Relaxed structures from a DFT study of one HCl molecule in organosilicate glass (SiCOH) with one methyl group to three Si (modelled as Si30C10O55H30)

They can include metastable forms, forms that only their symmetry keeps from distorting, and reference structures, such as a clean host or a free molecule. Many lattices were held, and may come from another functional. Learned potentials proposed many of the starting structures, and made any amorphous part.

A cell of the film with one added HCl (10 C, 1 Cl, 31 H, 55 O and 30 Si atoms), relaxed in r2SCAN+rVV10:
127
Lattice="12.0068 0.1741 -0.2064 0.1736 11.9403 -0.0098 -0.2065 -0.0116 12.2432" pbc="T T T"
O 8.942 1.943 0.017
H 2.909 0.531 0.075
H 2.808 9.337 0.065
C 11.263 0.296 0.159
O 6.805 3.495 0.214
O 8.805 8.644 0.202
O 8.773 11.268 0.264
H 11.892 1.168 0.355
Si 3.16 4.975 0.438
O 6.531 9.991 0.355
Si 8.389 3.398 0.454
Si 9.534 0.585 0.689
H 11.867 11.371 0.664
H 11.754 6.469 0.797
Si 8.071 9.936 0.845
Si 5.077 9.539 0.909
O 3.616 6.296 1.23
O 2.513 3.93 1.492
O 5.345 8.158 1.73
O 8.717 3.694 1.994
O 4.591 10.643 2.012
Cl 0.324 6.77 2.064
H 1.644 0.972 2.236
O 9.414 0.741 2.309
O 4.384 2.281 2.283
Si 4.546 6.923 2.378
O 8.209 9.845 2.457
O 6.808 1.232 2.738
Si 2.955 2.976 2.721
O 5.628 5.829 2.885
C 1.662 1.712 3.043
H 0.665 2.154 3.121
H 11.272 9.177 3.057
Si 8.285 1.019 3.425
Si 5.372 1.617 3.38
H 11.294 4.15 3.424
Si 8.871 3.836 3.601
O 3.643 7.427 3.62
H 0.377 10.353 3.556
Si 4.773 10.728 3.619
H 10.47 5.663 3.764
C 11.616 9.892 3.808
O 4.612 0.341 4.024
H 1.873 1.185 3.98
C 10.482 4.596 4.008
Si 7.785 10.181 3.981
O 3.278 3.832 4.094
O 6.174 10.068 4.104
H 10.777 10.537 4.086
O 8.698 2.338 4.246
O 7.641 4.698 4.176
Si 6.385 5.665 4.31
O 3.553 9.979 4.355
O 8.329 11.662 4.376
O 5.556 2.642 4.62
O 6.934 7.089 4.792
Si 3.312 8.44 4.834
H 11.12 2.097 4.861
H 11.869 0.504 5.042
H 10.727 4.502 5.068
O 8.436 9.172 5.058
Si 4.477 3.715 5.196
O 1.774 8.28 5.251
O 5.293 5.101 5.379
C 11.26 1.261 5.545
Si 0.288 8.883 5.5
O 11.395 7.776 5.746
H 10.281 0.821 5.753
Si 7.78 7.929 5.87
O 4.276 8.132 6.081
O 8.977 7.089 6.55
O 3.917 3.26 6.634
O 0.346 9.977 6.714
Si 10.551 7.072 6.918
O 1.555 2.207 6.968
O 6.756 8.401 7.015
O 3.673 0.631 7.079
O 10.993 5.52 7.12
Si 0.083 1.593 7.294
Si 5.178 8.61 7.342
Si 3.099 2.119 7.425
O 5.014 10.219 7.571
O 11.279 2.95 7.876
O 2.495 10.544 8.132
Si 0.884 10.637 8.083
Si 3.934 11.291 8.072
O 0.253 0.253 8.238
O 10.796 7.894 8.294
Si 11.168 4.48 8.358
H 4.697 6.55 8.511
H 8.243 9.246 8.719
C 4.651 7.609 8.787
O 3.239 2.335 9.025
H 5.369 4.332 8.983
H 3.613 7.84 9.049
O 9.883 4.652 9.348
O 0.304 9.779 9.329
H 6.989 3.763 9.398
O 0.485 4.752 9.411
Si 11.628 8.551 9.524
O 4.319 11.861 9.544
H 5.276 7.755 9.671
C 6.125 4.323 9.775
C 7.993 9.429 9.765
H 6.921 9.257 9.89
H 6.449 5.353 9.958
H 8.176 10.486 9.985
O 0.753 7.3 10.193
Si 3.712 1.342 10.252
O 8.865 6.798 10.567
Si 0.602 5.757 10.682
O 10.589 8.804 10.731
Si 9.688 5.426 10.763
Si 9.009 8.395 10.885
H 1.527 0.503 10.986
O 5.003 1.998 10.974
H 3.633 10.142 11.114
Si 5.467 3.527 11.296
O 11.199 5.784 11.313
H 3.718 8.384 11.326
H 11.259 12.019 11.316
C 2.343 1.072 11.443
O 1.828 5.363 11.605
H 1.936 2.027 11.793
O 8.945 4.498 11.815
O 4.187 4.334 11.88
C 3.598 9.335 11.851

A cell of the film with one added HCl (10 C, 1 Cl, 31 H, 55 O and 30 Si atoms), relaxed in r2SCAN+rVV10:
127
Lattice="12.0068 0.1741 -0.2064 0.1736 11.9403 -0.0098 -0.2065 -0.0116 12.2432" pbc="T T T"
H 2.8 0.51 0.029
O 8.937 1.962 0.003
H 2.776 9.43 0.048
C 11.235 0.288 0.122
O 6.767 3.464 0.227
O 8.793 8.669 0.186
O 8.726 11.295 0.241
H 11.883 1.139 0.355
Si 8.358 3.411 0.431
O 6.501 9.988 0.381
Si 3.116 4.959 0.48
H 11.82 11.335 0.593
Si 9.513 0.594 0.659
Si 8.052 9.954 0.83
Si 5.043 9.536 0.922
O 3.534 6.268 1.32
O 2.474 3.888 1.513
O 5.298 8.136 1.712
O 8.704 3.706 1.97
O 4.558 10.618 2.048
O 9.412 0.727 2.288
H 1.635 0.938 2.29
O 4.369 2.252 2.284
Si 4.522 6.914 2.409
O 8.225 9.877 2.445
O 6.807 1.222 2.719
Si 2.946 2.947 2.741
O 5.631 5.84 2.898
H 11.593 9.01 2.978
C 1.669 1.676 3.098
H 0.671 2.11 3.203
Si 8.287 1.027 3.398
Si 5.377 1.609 3.375
H 11.299 4.118 3.385
Si 8.874 3.847 3.573
H 0.52 10.297 3.561
Si 4.777 10.717 3.648
H 10.488 5.659 3.653
O 3.656 7.436 3.67
C 11.771 9.776 3.739
C 10.497 4.604 3.95
H 10.844 10.339 3.88
O 4.638 0.332 4.042
H 1.907 1.149 4.028
Si 7.796 10.182 3.97
O 3.294 3.827 4.091
O 6.19 10.056 4.102
O 8.701 2.346 4.216
O 7.658 4.714 4.166
Si 6.397 5.674 4.319
O 3.578 9.976 4.426
O 8.319 11.68 4.383
O 5.574 2.643 4.602
O 6.947 7.096 4.811
H 11.08 2.112 4.894
Si 3.361 8.433 4.905
H 10.747 4.562 5.012
O 8.467 9.176 5.036
H 11.804 0.503 5.056
Si 4.495 3.71 5.193
O 5.311 5.094 5.384
O 1.842 8.261 5.381
Si 0.339 8.856 5.521
C 11.224 1.272 5.574
O 11.428 7.757 5.746
H 10.242 0.854 5.812
Si 7.815 7.938 5.869
O 4.36 8.111 6.116
H 7.703 0.378 6.315
O 9.012 7.088 6.532
O 3.927 3.25 6.624
O 0.318 9.993 6.696
O 1.552 2.206 6.942
Si 10.581 7.058 6.921
O 6.822 8.443 7.025
O 3.665 0.628 7.066
O 11.016 5.504 7.121
Si 0.084 1.597 7.306
Si 3.093 2.117 7.409
Si 5.245 8.629 7.374
Cl 7.547 0.789 7.528
O 5.037 10.234 7.576
O 11.3 2.948 7.912
O 2.503 10.519 8.084
Si 0.891 10.631 8.067
Si 3.934 11.29 8.059
O 0.278 0.249 8.238
O 10.82 7.883 8.294
Si 11.17 4.482 8.381
H 4.8 6.578 8.576
H 8.227 9.293 8.709
C 4.74 7.64 8.833
O 3.218 2.339 9.009
H 5.305 4.337 9.012
H 3.697 7.86 9.089
O 9.864 4.669 9.338
O 0.325 9.768 9.315
H 6.915 3.725 9.398
O 0.474 4.765 9.447
Si 11.636 8.551 9.53
O 4.276 11.862 9.542
H 5.361 7.812 9.716
C 6.073 4.306 9.792
C 8.008 9.49 9.759
H 6.93 9.385 9.904
H 6.426 5.326 9.976
H 8.255 10.537 9.962
Si 3.659 1.343 10.243
O 0.746 7.305 10.239
O 8.841 6.829 10.54
Si 0.558 5.763 10.732
O 10.581 8.831 10.716
Si 9.659 5.45 10.753
H 1.446 0.528 10.916
Si 9.001 8.422 10.866
O 4.926 1.999 11.003
H 3.657 10.16 11.101
Si 5.419 3.52 11.32
O 11.151 5.794 11.325
H 3.656 8.405 11.345
H 11.233 12.055 11.272
C 2.261 1.074 11.401
O 1.782 5.364 11.663
H 1.863 2.029 11.761
O 8.862 4.523 11.773
O 4.163 4.355 11.927
C 3.571 9.37 11.851

A cell of the film with one added HCl (10 C, 1 Cl, 31 H, 55 O and 30 Si atoms), relaxed in r2SCAN+rVV10:
127
Lattice="12.0068 0.1741 -0.2064 0.1736 11.9403 -0.0098 -0.2065 -0.0116 12.2432" pbc="T T T"
H 2.783 0.535 0.034
O 8.907 1.92 -0.034
H 2.791 9.441 0.041
C 11.249 0.32 0.104
O 6.771 3.456 0.224
O 8.792 8.634 0.194
H 11.874 1.191 0.322
O 8.766 11.258 0.258
Si 8.36 3.391 0.419
O 6.519 9.992 0.388
Si 3.113 4.967 0.493
H 11.87 11.382 0.572
Si 9.528 0.573 0.668
Si 8.067 9.924 0.845
Si 5.055 9.547 0.922
O 3.519 6.285 1.323
O 2.477 3.894 1.527
O 5.298 8.143 1.71
O 8.74 3.673 1.947
O 4.57 10.628 2.048
O 9.426 0.757 2.281
H 1.658 0.93 2.283
O 4.386 2.262 2.286
Si 4.515 6.927 2.407
O 8.236 9.837 2.455
O 6.825 1.225 2.726
Si 2.958 2.944 2.746
O 5.619 5.847 2.89
H 11.579 9.034 2.981
C 1.684 1.668 3.092
H 0.684 2.1 3.188
Si 8.304 1.024 3.411
Si 5.393 1.612 3.376
H 11.31 4.134 3.38
Si 8.886 3.843 3.554
H 10.483 5.672 3.622
H 0.514 10.317 3.563
Si 4.791 10.726 3.648
O 3.655 7.449 3.67
C 11.762 9.799 3.743
C 10.499 4.62 3.932
H 10.838 10.365 3.889
O 4.644 0.341 4.041
H 1.914 1.14 4.024
Si 7.813 10.18 3.979
O 3.299 3.818 4.102
O 7.655 4.71 4.112
O 6.203 10.066 4.102
O 8.72 2.352 4.216
Si 6.401 5.673 4.3
O 3.586 9.988 4.423
O 8.361 11.664 4.36
O 5.591 2.645 4.605
O 6.959 7.087 4.802
H 11.092 2.105 4.891
Si 3.358 8.448 4.903
H 11.804 0.492 5.05
H 10.74 4.593 4.997
O 8.468 9.17 5.051
Si 4.509 3.708 5.194
O 5.323 5.094 5.376
O 1.837 8.278 5.372
Si 0.334 8.87 5.519
C 11.231 1.265 5.57
O 11.422 7.77 5.738
H 10.246 0.852 5.81
Si 7.816 7.928 5.872
O 4.351 8.124 6.117
O 9.013 7.078 6.538
O 3.951 3.241 6.628
O 0.318 9.997 6.703
O 1.576 2.18 6.916
Si 10.585 7.061 6.914
O 6.813 8.416 7.028
O 3.699 0.618 7.078
O 11.036 5.51 7.105
Si 0.103 1.59 7.296
Si 3.111 2.106 7.403
Si 5.24 8.617 7.382
O 5.051 10.223 7.611
O 11.338 2.957 7.891
O 2.509 10.516 8.086
Si 0.895 10.631 8.073
Si 3.941 11.282 8.075
O 0.293 0.252 8.242
O 10.829 7.879 8.291
Si 11.193 4.487 8.363
H 4.744 6.558 8.542
H 8.194 9.253 8.723
C 4.711 7.615 8.823
O 3.216 2.339 9.004
H 5.268 4.378 9.038
Cl 8.337 1.232 9.084
H 3.674 7.856 9.082
O 9.882 4.666 9.315
O 0.327 9.767 9.321
H 6.886 3.77 9.388
O 0.487 4.776 9.44
Si 11.632 8.551 9.532
O 4.27 11.864 9.558
H 5.334 7.75 9.71
C 6.048 4.34 9.805
C 7.964 9.436 9.773
H 6.892 9.28 9.917
H 6.395 5.359 10.002
H 8.165 10.492 9.981
Si 3.653 1.351 10.246
H 8.464 1.547 10.336
O 0.739 7.309 10.255
O 8.844 6.8 10.545
Si 9.67 5.426 10.738
Si 0.561 5.761 10.734
O 10.563 8.827 10.708
H 1.436 0.548 10.915
Si 8.99 8.395 10.87
O 4.918 2.011 11.006
H 3.675 10.178 11.1
Si 5.412 3.531 11.325
O 11.154 5.771 11.324
H 3.675 8.422 11.337
H 11.231 12.082 11.254
C 2.25 1.095 11.401
O 8.877 4.469 11.736
O 1.783 5.357 11.666
H 1.853 2.054 11.752
C 3.588 9.385 11.847
O 4.169 4.364 11.953

A cell of the film with one added HCl (10 C, 1 Cl, 31 H, 55 O and 30 Si atoms), relaxed in r2SCAN+rVV10:
127
Lattice="12.0068 0.1741 -0.2064 0.1736 11.9403 -0.0098 -0.2065 -0.0116 12.2432" pbc="T T T"
O 8.762 2.012 -0.141
H 11.715 0.701 -0.012
H 11.281 10.972 0.016
H 2.809 0.398 0.118
O 8.833 8.758 0.061
O 6.395 9.716 0.249
O 8.342 11.379 0.178
O 6.649 3.537 0.254
H 2.633 9.324 0.264
Si 9.282 0.588 0.442
Si 8.252 3.467 0.368
Si 3.061 4.912 0.565
Si 7.926 9.916 0.722
Cl 11.658 3.293 0.834
Si 4.973 9.45 0.97
O 3.545 6.234 1.35
H 11.122 2.384 1.565
O 2.543 3.858 1.667
O 8.667 3.718 1.899
O 5.206 8.132 1.894
O 4.705 10.66 2.04
O 9.404 0.76 2.073
O 8.15 9.807 2.324
H 1.512 1.017 2.413
O 4.425 2.234 2.42
Si 4.48 6.84 2.506
O 6.841 1.206 2.798
Si 3.003 2.912 2.885
O 5.617 5.784 2.965
H 11.748 8.954 2.987
Si 8.379 0.983 3.31
C 1.742 1.638 3.285
H 11.32 4.244 3.434
Si 5.427 1.566 3.499
Si 8.888 3.828 3.499
H 0.818 2.099 3.641
H 10.395 5.734 3.576
H 0.643 10.258 3.583
C 11.89 9.733 3.743
Si 4.877 10.672 3.653
O 3.595 7.272 3.789
H 10.95 10.284 3.847
C 10.447 4.692 3.914
Si 7.889 10.129 3.884
O 4.688 0.267 4.122
H 2.119 0.988 4.083
O 8.862 2.299 4.101
O 6.292 10.046 4.14
O 3.339 3.792 4.236
O 7.628 4.58 4.155
O 8.526 11.59 4.226
O 3.667 9.868 4.349
Si 6.426 5.603 4.36
O 5.6 2.565 4.763
O 7.037 7.005 4.831
O 8.585 9.081 4.898
H 11.066 2.127 4.995
H 10.613 4.697 4.995
Si 3.421 8.378 4.956
H 11.808 0.519 5.091
Si 4.545 3.672 5.327
O 5.377 5.052 5.476
O 1.928 8.297 5.521
C 11.232 1.267 5.644
Si 0.403 8.839 5.556
O 11.512 7.712 5.74
Si 7.92 7.914 5.819
H 10.256 0.834 5.879
O 4.47 8.109 6.139
O 9.099 7.082 6.539
O 0.301 9.982 6.724
O 3.966 3.265 6.774
Si 10.67 7.02 6.921
O 6.945 8.518 6.947
O 1.578 2.192 6.986
O 3.726 0.648 7.124
O 11.088 5.461 7.141
Si 0.118 1.573 7.365
Si 5.38 8.667 7.362
Si 3.107 2.109 7.497
O 5.125 10.268 7.572
O 11.326 2.912 7.985
O 2.561 10.489 8.007
Si 0.95 10.601 8.07
Si 3.981 11.276 8.07
O 0.337 0.217 8.282
O 10.943 7.842 8.288
Si 11.182 4.456 8.424
H 5.039 6.637 8.643
H 8.356 9.396 8.581
C 4.943 7.704 8.861
H 5.185 4.28 9.01
O 3.161 2.271 9.108
H 3.896 7.895 9.12
O 9.834 4.674 9.315
O 0.457 9.713 9.332
H 6.789 3.641 9.392
O 0.45 4.727 9.547
Si 11.735 8.51 9.537
C 8.15 9.619 9.628
O 4.265 11.797 9.586
H 5.564 7.936 9.731
C 5.957 4.238 9.784
H 7.066 9.615 9.77
H 8.492 10.639 9.835
H 6.332 5.251 9.96
Si 3.62 1.256 10.322
O 0.799 7.254 10.315
O 8.804 6.897 10.415
Si 9.57 5.496 10.699
O 10.641 8.82 10.674
Si 0.499 5.734 10.825
Si 9.043 8.48 10.753
H 10.783 11.982 10.852
H 1.442 0.354 11.013
O 4.874 1.94 11.083
H 3.437 10.05 11.246
Si 5.311 3.491 11.335
O 11.038 5.846 11.322
C 2.239 0.938 11.486
H 3.458 8.297 11.499
O 8.691 4.609 11.691
H 1.804 1.879 11.839
O 4.02 4.312 11.883
O 1.615 5.292 11.867
C 10.846 11.985 11.946
C 3.4 9.264 12.007

A cell of the film with one added HCl (10 C, 1 Cl, 31 H, 55 O and 30 Si atoms), relaxed in r2SCAN+rVV10:
127
Lattice="12.0068 0.1741 -0.2064 0.1736 11.9403 -0.0098 -0.2065 -0.0116 12.2432" pbc="T T T"
H 2.814 0.726 0.078
O 8.891 1.941 0.076
C 11.326 0.475 0.233
O 6.804 3.562 0.245
H 11.84 8.697 0.155
O 8.788 8.651 0.279
H 11.89 1.396 0.4
Si 3.142 5.059 0.449
O 8.927 11.25 0.35
Si 8.385 3.424 0.478
O 6.594 10.145 0.495
H 12.005 11.597 0.748
Si 9.583 0.642 0.764
Si 5.106 9.634 0.893
Si 8.135 9.978 0.945
Cl 0.799 8.319 1.202
O 3.528 6.367 1.298
O 2.492 3.976 1.466
O 5.341 8.197 1.625
O 8.728 3.739 2.011
O 4.499 10.644 2.026
H 1.678 0.987 2.246
O 4.396 2.351 2.238
O 9.446 0.802 2.384
Si 4.53 7.023 2.367
O 8.284 9.87 2.555
O 6.832 1.302 2.714
Si 2.96 3.026 2.69
O 5.607 5.931 2.888
C 1.688 1.746 3.035
H 0.683 2.174 3.103
H 11.111 9.243 3.17
Si 5.389 1.692 3.335
Si 8.283 1.098 3.461
H 11.286 4.179 3.453
Si 8.861 3.915 3.614
O 3.672 7.597 3.609
H 0.23 10.416 3.572
Si 4.743 10.8 3.619
H 10.48 5.727 3.686
C 11.506 9.963 3.889
O 4.621 0.422 3.978
H 1.906 1.243 3.983
C 10.479 4.677 4.001
Si 7.767 10.255 4.04
O 3.283 3.888 4.059
O 6.152 10.132 4.07
O 7.634 4.801 4.155
H 10.69 10.608 4.224
O 8.674 2.427 4.281
Si 6.365 5.752 4.308
O 3.537 10.108 4.433
O 8.282 11.75 4.421
O 5.574 2.719 4.571
O 6.902 7.174 4.814
H 11.115 2.161 4.871
Si 3.288 8.553 4.851
H 11.861 0.566 5.048
H 10.717 4.649 5.066
Si 4.479 3.766 5.163
O 1.74 8.365 5.223
O 8.365 9.277 5.173
O 5.279 5.159 5.369
Si 0.261 8.956 5.537
C 11.253 1.322 5.553
H 10.272 0.885 5.76
O 11.383 7.847 5.804
Si 7.726 7.989 5.928
O 4.22 8.205 6.111
O 3.923 3.266 6.586
O 8.943 7.143 6.565
O 0.362 10.038 6.758
O 1.557 2.239 6.971
Si 10.512 7.139 6.952
O 3.657 0.643 7.109
O 10.975 5.594 7.146
O 6.692 8.398 7.087
Si 0.075 1.653 7.303
Si 3.105 2.151 7.412
Si 5.111 8.621 7.402
O 4.969 10.225 7.686
O 11.281 3.022 7.872
Si 0.853 10.705 8.139
Si 3.91 11.336 8.148
O 2.46 10.613 8.249
O 0.22 0.321 8.264
O 10.709 7.969 8.335
Si 11.163 4.545 8.375
H 4.535 6.526 8.445
C 4.554 7.563 8.795
H 8.196 9.278 8.8
O 3.266 2.421 9.001
H 5.385 4.408 9.009
H 3.537 7.827 9.105
H 6.995 3.819 9.434
O 9.874 4.703 9.358
O 0.482 4.813 9.422
O 0.22 9.853 9.367
Si 11.578 8.605 9.544
O 4.319 11.958 9.591
H 5.204 7.607 9.673
C 6.139 4.398 9.802
C 7.936 9.431 9.849
H 6.48 5.425 9.971
H 6.871 9.21 9.963
H 8.076 10.489 10.091
O 0.716 7.362 10.18
Si 3.697 1.451 10.259
O 8.838 6.81 10.63
Si 0.582 5.82 10.701
Si 9.698 5.449 10.793
O 10.56 8.827 10.795
H 4.34 9.496 10.761
H 1.485 0.639 10.946
O 4.965 2.111 11.011
Si 8.969 8.4 10.955
Si 5.467 3.628 11.33
O 11.194 5.832 11.323
H 11.152 0.24 11.403
C 2.284 1.226 11.409
O 1.839 5.445 11.592
H 3.105 10.384 11.647
H 1.863 2.195 11.699
C 3.774 9.521 11.694
O 8.968 4.478 11.814
H 3.151 8.622 11.75
O 4.217 4.474 11.924

A cell of the film with one added HCl (10 C, 1 Cl, 31 H, 55 O and 30 Si atoms), relaxed in r2SCAN+rVV10:
127
Lattice="11.9281 0.253 0.5191 0.2599 12.0237 -0.0703 0.5195 -0.0606 11.5323" pbc="T T T"
Si 4.698 11.105 0.399
O 6.23 11.633 0.4
C 0.612 9.704 0.484
O 1.045 1.061 0.606
H 11.848 10.711 0.613
H 12.087 8.97 0.856
O 3.479 0.199 1.092
Si 9.051 5.791 1.225
O 5.205 7.222 1.162
O 8.52 7.319 1.163
O 4.279 3.014 1.334
H 6.941 4.578 1.326
O 4.58 9.758 1.272
O 12.011 3.743 1.382
Si 11.978 5.352 1.612
Si 8.193 8.818 1.629
Si 2.074 0.618 1.769
H 8.257 3.631 2.029
C 7.832 4.639 1.96
O 10.476 5.785 2.022
Si 5.249 8.538 2.097
O 1.058 5.517 2.263
Si 0.984 9.966 2.267
H 9.957 0.481 2.359
O 6.793 8.861 2.449
O 9.371 9.417 2.532
O 1.706 11.415 2.526
O 2.38 1.857 2.761
Si 3.648 2.881 2.823
O 1.971 8.806 2.798
H 8.333 0.365 3.029
H 7.524 4.953 2.962
C 9.391 0.183 3.245
H 6.126 11.483 3.215
O 3.131 4.311 3.335
O 4.445 8.246 3.452
Si 9.978 10.457 3.624
Si 1.848 5.26 3.664
O 11.579 10.191 3.711
H 4.442 11.292 3.736
O 4.786 2.326 3.803
Si 2.897 8.2 3.982
H 9.686 0.835 4.075
C 5.453 11.542 4.077
O 2.443 6.662 4.214
H 0.391 3.516 4.58
H 7.588 1.794 4.651
H 5.766 10.775 4.795
Si 5.238 1.201 4.901
C 0.77 4.482 4.931
H 5.377 6.406 5.061
O 9.344 10.106 5.068
H 6.105 4.815 5.327
Cl 8.86 6.145 5.303
H 2.836 10.238 5.338
H 4.351 5.003 5.376
C 6.91 1.693 5.504
C 2.846 9.161 5.544
H 0.367 0.442 5.61
C 5.296 5.483 5.642
H 11.838 5.367 5.695
H 1.332 4.303 5.856
H 6.892 2.661 6.013
O 4.12 1.239 6.114
H 3.752 8.946 6.119
H 7.346 0.964 6.196
H 1.989 8.924 6.178
H 8.098 6.316 6.342
H 11.849 8.933 6.351
Si 9.692 10 6.644
C 0.428 0.496 6.704
H 10.617 7.737 6.757
H 0.925 1.431 6.971
C 10.981 8.742 6.99
H 1.318 11.693 6.978
O 10.117 11.459 7.207
O 8.269 9.628 7.347
Si 5.384 5.793 7.434
Si 3.962 1.327 7.704
O 9.821 2.013 7.722
O 6.872 6.42 7.808
O 4.251 6.849 7.936
Si 10.686 0.636 7.962
H 11.306 8.753 8.036
O 5.867 10.458 8.038
O 2.828 2.425 8.078
O 5.208 4.414 8.297
O 3.74 11.927 8.255
O 5.376 1.78 8.375
O 7.574 3.291 8.381
Si 7.301 9.932 8.574
O 9.933 4.433 8.738
O 3.535 9.302 8.662
Si 9.125 3.034 8.757
Si 4.464 10.613 8.846
Si 6.054 3.159 8.89
O 1.959 4.689 9.044
Si 3.534 7.739 9.082
Si 7.429 7.005 9.228
O 9.028 6.833 9.282
O 1.994 7.285 9.278
Si 2.297 3.155 9.409
O 7.026 8.554 9.381
O 11.612 6.329 9.51
O 10.745 0.415 9.597
O 7.936 10.991 9.622
Si 10.128 5.717 9.699
Si 1.156 5.958 9.658
O 0.956 2.43 9.961
O 9.153 2.392 10.247
O 6.669 6.226 10.429
O 4.761 10.767 10.417
O 5.98 3.184 10.513
O 4.347 7.565 10.474
O 3.367 3.024 10.619
Si 9.998 1.146 10.841
O 9.908 5.263 11.227
Si 8.127 11.084 11.231
O 1.024 5.792 11.259
Si 5.314 6.548 11.278
Si 4.677 3.572 11.398
H 2.044 9.681 11.41
Si 0.566 2.088 11.503
O 4.522 5.172 11.51
O 9.018 0.133 11.618
O 8.553 9.641 11.809
O 11.024 1.684 11.966

A cell of the film with one added HCl (10 C, 1 Cl, 31 H, 55 O and 30 Si atoms), relaxed in r2SCAN+rVV10:
127
Lattice="11.9281 0.253 0.5191 0.2599 12.0237 -0.0703 0.5195 -0.0606 11.5323" pbc="T T T"
H 0.205 8.763 0.311
Si 4.69 11.117 0.383
O 6.216 11.665 0.377
Si 11.957 2.402 0.509
C 0.632 9.758 0.475
O 1.012 1.055 0.635
H 11.852 10.754 0.612
O 3.458 0.198 1.079
O 8.56 7.348 1.126
Si 9.036 5.804 1.239
O 5.129 7.211 1.209
O 4.598 9.766 1.25
O 4.362 2.982 1.315
O 11.988 3.736 1.408
H 6.862 4.719 1.42
Si 8.189 8.836 1.594
Si 11.961 5.338 1.67
Si 2.071 0.634 1.778
C 7.773 4.738 2.026
O 10.454 5.781 2.046
H 8.135 3.709 2.12
Si 5.24 8.552 2.102
H 10.02 0.511 2.292
Si 0.986 9.996 2.266
O 1.005 5.465 2.364
O 6.797 8.837 2.43
O 9.354 9.467 2.493
O 1.712 11.44 2.56
O 2.41 1.889 2.739
Si 3.702 2.886 2.795
O 1.963 8.821 2.785
H 8.381 0.439 2.921
H 7.508 5.097 3.025
C 9.428 0.236 3.167
H 6.027 11.454 3.2
O 3.213 4.345 3.252
O 4.448 8.332 3.478
Si 9.971 10.513 3.574
Si 1.928 5.248 3.689
O 11.566 10.21 3.689
H 4.329 11.294 3.69
O 4.805 2.321 3.81
H 9.719 0.9 3.989
Si 2.893 8.233 3.977
C 5.339 11.515 4.051
O 2.499 6.679 4.181
H 7.588 1.486 4.738
H 0.694 3.446 4.806
H 5.622 10.73 4.761
Si 5.18 1.157 4.902
Cl 9.626 3.762 4.953
O 9.31 10.204 5.017
C 1.048 4.443 5.084
H 5.434 6.463 5.074
H 4.506 4.974 5.302
H 2.776 10.257 5.349
H 6.272 4.929 5.367
C 2.765 9.178 5.543
H 0.368 0.535 5.584
C 6.861 1.528 5.553
C 5.39 5.523 5.634
H 1.736 4.337 5.932
H 12.113 5.28 5.937
H 6.922 2.532 5.982
H 9.748 2.973 5.975
O 4.049 1.239 6.101
H 1.869 8.942 6.122
H 11.686 8.71 6.159
H 3.632 8.947 6.168
H 7.17 0.811 6.321
H 10.331 7.673 6.622
Si 9.669 10.016 6.583
C 0.442 0.592 6.677
C 10.834 8.621 6.841
H 0.892 1.552 6.939
H 1.381 11.822 6.936
O 10.223 11.415 7.19
O 8.241 9.721 7.299
Si 5.394 5.805 7.435
Si 3.93 1.316 7.696
O 9.803 2.002 7.691
Si 10.717 0.637 7.946
O 6.846 6.422 7.876
O 4.212 6.825 7.922
H 11.209 8.57 7.868
O 5.838 10.441 8.03
O 2.815 2.422 8.101
O 3.714 11.912 8.245
O 5.359 1.762 8.343
O 7.564 3.269 8.332
O 5.193 4.396 8.257
Si 7.291 9.954 8.553
O 3.516 9.283 8.667
Si 9.1 3.019 8.752
Si 6.041 3.146 8.845
O 9.931 4.404 8.759
Si 4.439 10.6 8.84
O 1.983 4.685 9.112
Si 3.524 7.717 9.085
O 9.041 6.811 9.313
Si 7.443 7.012 9.256
O 1.986 7.273 9.325
Si 2.308 3.143 9.445
O 7.082 8.577 9.372
O 10.76 0.434 9.579
O 11.616 6.283 9.577
O 7.913 11.031 9.595
Si 10.122 5.684 9.736
Si 1.162 5.942 9.725
O 0.959 2.427 9.987
O 9.113 2.355 10.224
O 4.745 10.77 10.406
O 5.997 3.173 10.468
O 6.711 6.274 10.504
O 4.365 7.548 10.462
O 3.387 2.986 10.645
Si 9.992 1.138 10.828
Si 8.105 11.098 11.204
O 9.878 5.213 11.258
O 1.04 5.792 11.332
Si 5.317 6.544 11.299
Si 4.715 3.55 11.385
H 2.066 9.766 11.406
O 4.547 5.149 11.496
O 9.288 12.134 11.531
O 8.508 9.648 11.776
O 11.002 1.697 11.952
